Relaxed surfaces of CaPtZn2 (Cmcm)

Miller indices refer to the conventional cell with roughly a = 4.2 Å, b = 10.4 Å, c = 7.0 Å. A slab's termination, or an adsorbate's site, needn't be the most stable one. Unless it was free, the lattice is the bulk crystal's, which may come from another functional.

A (010) slab (6 Ca, 6 Pt and 12 Zn atoms), relaxed in r2SCAN:
24
Lattice="4.2588 0 0 0 7.0476 0 0 0 28.6488" pbc="T T F"
Ca 0 1.762 7.563
Zn 2.129 3.978 8.319
Zn 2.129 6.593 8.319
Pt 0 5.286 8.873
Pt 2.129 1.762 9.55
Zn 0 0.402 10.4
Zn 0 3.121 10.4
Ca 2.129 5.286 11.113
Ca 2.129 1.762 12.504
Zn 0 3.936 13.238
Zn 0 6.636 13.238
Pt 2.129 5.286 13.979
Pt 0 1.762 14.669
Zn 2.129 0.412 15.411
Zn 2.129 3.112 15.411
Ca 0 5.286 16.145
Ca 0 1.762 17.536
Zn 2.129 3.926 18.248
Zn 2.129 6.645 18.248
Pt 0 5.286 19.098
Pt 2.129 1.762 19.776
Zn 0 0.455 20.329
Zn 0 3.069 20.329
Ca 2.129 5.286 21.086

A (170) slab (16 Ca, 16 Pt and 32 Zn atoms), relaxed in r2SCAN:
64
Lattice="7.0476 0 0 0 15.7306 0 0 0 25.9132" pbc="T T F"
Ca 5.286 1.755 7.569
Zn 0.402 15.186 7.614
Zn 3.122 15.186 7.614
Pt 1.762 13.065 7.795
Pt 1.762 1.312 8.797
Ca 5.286 5.812 8.887
Ca 1.762 10.416 8.864
Zn 3.993 12.64 8.906
Zn 6.579 12.64 8.906
Pt 5.286 14.879 8.859
Zn 0.459 3.511 8.974
Zn 3.065 3.511 8.974
Pt 5.286 3.163 10.132
Pt 1.762 5.384 10.146
Ca 5.286 9.921 10.248
Zn 3.919 0.892 10.289
Zn 6.653 0.892 10.289
Zn 0.449 7.595 10.286
Zn 3.075 7.595 10.286
Ca 1.762 14.403 10.286
Pt 5.286 7.16 11.463
Pt 1.762 9.431 11.528
Zn 3.914 4.898 11.588
Zn 6.657 4.898 11.588
Zn 0.42 11.672 11.616
Zn 3.104 11.672 11.616
Ca 5.286 13.958 11.64
Ca 1.762 2.652 11.655
Ca 5.286 2.256 12.934
Zn 3.932 8.899 12.933
Zn 6.639 8.899 12.933
Pt 5.286 11.169 12.911
Ca 1.762 6.637 12.979
Pt 1.762 13.455 13.002
Zn 0.409 15.725 12.98
Zn 3.115 15.725 12.98
Zn 0.39 3.995 14.325
Zn 3.133 3.995 14.325
Ca 5.286 6.241 14.258
Ca 1.762 10.666 14.274
Zn 3.944 12.951 14.298
Zn 6.628 12.951 14.298
Pt 5.286 15.192 14.385
Pt 1.762 1.733 14.451
Zn 3.973 1.298 15.628
Zn 6.598 1.298 15.628
Zn 0.395 8.001 15.624
Zn 3.129 8.001 15.624
Ca 5.286 10.22 15.627
Ca 1.762 14.703 15.665
Pt 5.286 3.509 15.767
Pt 1.762 5.729 15.781
Zn 3.983 5.381 16.939
Zn 6.588 5.381 16.939
Ca 1.762 3.081 17.026
Zn 0.469 11.984 17.007
Zn 3.055 11.984 17.007
Ca 5.286 14.208 17.049
Pt 5.286 7.581 17.116
Pt 1.762 9.744 17.054
Pt 5.286 11.559 18.118
Ca 1.762 7.138 18.344
Zn 3.926 9.437 18.299
Zn 6.645 9.437 18.299

A (041) slab (10 Ca, 10 Pt and 20 Zn atoms), relaxed in r2SCAN:
40
Lattice="4.2588 0 0 2.1294 14.9649 0 0 0 26.2429" pbc="T T F"
Zn 4.258 0.249 7.756
Pt 4.259 2.782 8.177
Ca 4.259 6.215 8.303
Zn 2.129 4.081 8.537
Ca 4.258 10.338 8.51
Zn 2.129 12.62 8.549
Pt 4.258 13.966 8.658
Zn 2.129 1.527 8.889
Zn 2.128 8.421 9.815
Pt 2.129 10.915 10.452
Zn 2.13 5.894 10.712
Ca 2.13 14.786 10.733
Ca 4.258 3.521 10.837
Zn 4.26 12.482 10.799
Pt 4.258 7.443 10.884
Zn 4.258 9.97 11.692
Zn 2.129 1.796 12.375
Pt 2.13 4.359 12.79
Zn 4.258 5.866 13.007
Ca 2.13 8.127 12.999
Ca 2.129 11.905 13.244
Zn 4.259 14.165 13.236
Pt 4.259 0.708 13.453
Zn 4.259 3.271 13.868
Zn 4.259 10.062 14.551
Ca 2.13 1.546 15.406
Zn 4.258 7.549 15.444
Pt 4.26 12.588 15.359
Ca 2.129 5.246 15.51
Zn 2.129 14.138 15.531
Pt 2.129 9.117 15.791
Zn 2.131 11.611 16.427
Zn 4.259 3.54 17.354
Pt 4.259 6.065 17.584
Zn 4.259 0.986 17.706
Zn 2.129 7.411 17.694
Ca 4.259 9.694 17.733
Ca 4.259 13.817 17.94
Pt 2.129 2.285 18.066
Zn 2.13 4.817 18.487
